Relaxed structures from a DFT study of a free-standing (10-11) film of 8 cation layers cut from hexagonal (P-3m1) La2O3; indexed on a 3.9 × 3.9 × 6.1 Å cell, bare

They can include metastable forms, forms that only their symmetry keeps from distorting, and reference structures, such as a clean host or a free molecule. Many lattices were held, and may come from another functional. Learned potentials proposed many of the starting structures, and made any amorphous part.

A film (16 La and 24 O atoms), relaxed in r2SCAN+rVV10:
40
Lattice="3.9274 0 0 1.9637 6.9654 0 0 0 36.7" pbc="T T F"
La 3.92 5.831 6.993
O 1.956 1.019 7.728
O 1.956 6.09 7.931
O 3.919 3.985 8.317
La 3.92 1.461 8.97
La 1.956 4.569 9.831
O 1.956 2.318 10.839
O 1.956 6.88 10.763
O 3.92 4.772 11.137
La 3.919 6.898 12.135
La 3.917 3.041 12.681
O 3.917 0.682 13.859
O 1.954 3.088 13.949
O 3.917 5.23 13.877
La 1.953 5.231 15.146
La 1.954 1.4 15.616
O 1.953 3.53 16.785
O 3.917 1.425 16.914
O 3.917 5.972 16.905
La 3.917 3.577 18.1
La 1.951 6.731 18.6
O 3.915 1.918 19.786
O 1.951 4.336 19.796
O 3.915 6.779 19.916
La 1.951 1.943 21.085
La 3.913 5.078 21.554
O 1.949 0.255 22.752
O 3.913 2.66 22.842
O 1.95 5.078 22.823
La 3.913 0.301 24.02
La 1.95 3.41 24.565
O 1.95 5.536 25.563
O 1.952 1.025 25.863
O 3.914 3.427 25.937
La 3.914 5.738 26.869
La 3.912 1.88 27.729
O 1.95 6.321 28.383
O 3.913 4.215 28.768
O 1.949 2.322 28.973
La 1.949 4.475 29.707
